Relaxed crystal structures

Co3C (Pnma), relaxed in r2SCAN:
{"group": "Pnma", "cell": {"a": 4.898, "b": 6.645, "c": 4.432}, "sites": [["Co", "4c", 0.0361, 0.25, 0.1594], ["Co", "8d", 0.1822, 0.0695, 0.6657], ["C", "4c", 0.3795, 0.25, 0.9444]]}

Co3Ni (I4/mmm), relaxed in r2SCAN:
{"group": "I4/mmm", "cell": {"a": 3.516, "c": 6.919}, "sites": [["Ni", "2a", 0, 0, 0], ["Co", "2b", 0, 0, 0.5], ["Co", "4d", 0, 0.5, 0.25]]}

Co3Rh (Fm-3m), relaxed in r2SCAN:
{"group": "Fm-3m", "cell": {"a": 5.773}, "sites": [["Rh", "4a", 0, 0, 0], ["Co", "4b", 0.5, 0.5, 0.5], ["Co", "8c", 0.25, 0.25, 0.25]]}

Co3Zn (Fm-3m), relaxed in r2SCAN:
{"group": "Fm-3m", "cell": {"a": 5.661}, "sites": [["Zn", "4a", 0, 0, 0], ["Co", "4b", 0.5, 0.5, 0.5], ["Co", "8c", 0.25, 0.25, 0.25]]}

FeCo3 (Immm), relaxed in r2SCAN:
{"group": "Immm", "cell": {"a": 2.818, "b": 3.986, "c": 15.923}, "sites": [["Fe", "4i", 0, 0, 0.1258], ["Co", "2b", 0, 0.5, 0.5], ["Co", "2d", 0.5, 0, 0.5], ["Co", "4i", 0, 0, 0.376], ["Co", "4j", 0.5, 0, 0.2492]]}

FeCo3 (P4/mmm), relaxed in r2SCAN:
{"group": "P4/mmm", "cell": {"a": 3.984, "c": 2.821}, "sites": [["Fe", "1a", 0, 0, 0], ["Co", "1c", 0.5, 0.5, 0], ["Co", "2e", 0, 0.5, 0.5]]}

MnCo3 (Immm), relaxed in r2SCAN:
{"group": "Immm", "cell": {"a": 2.839, "b": 4.03, "c": 16.137}, "sites": [["Mn", "4i", 0, 0, 0.1255], ["Co", "2b", 0, 0.5, 0.5], ["Co", "2d", 0.5, 0, 0.5], ["Co", "4i", 0, 0, 0.3762], ["Co", "4j", 0.5, 0, 0.2542]]}
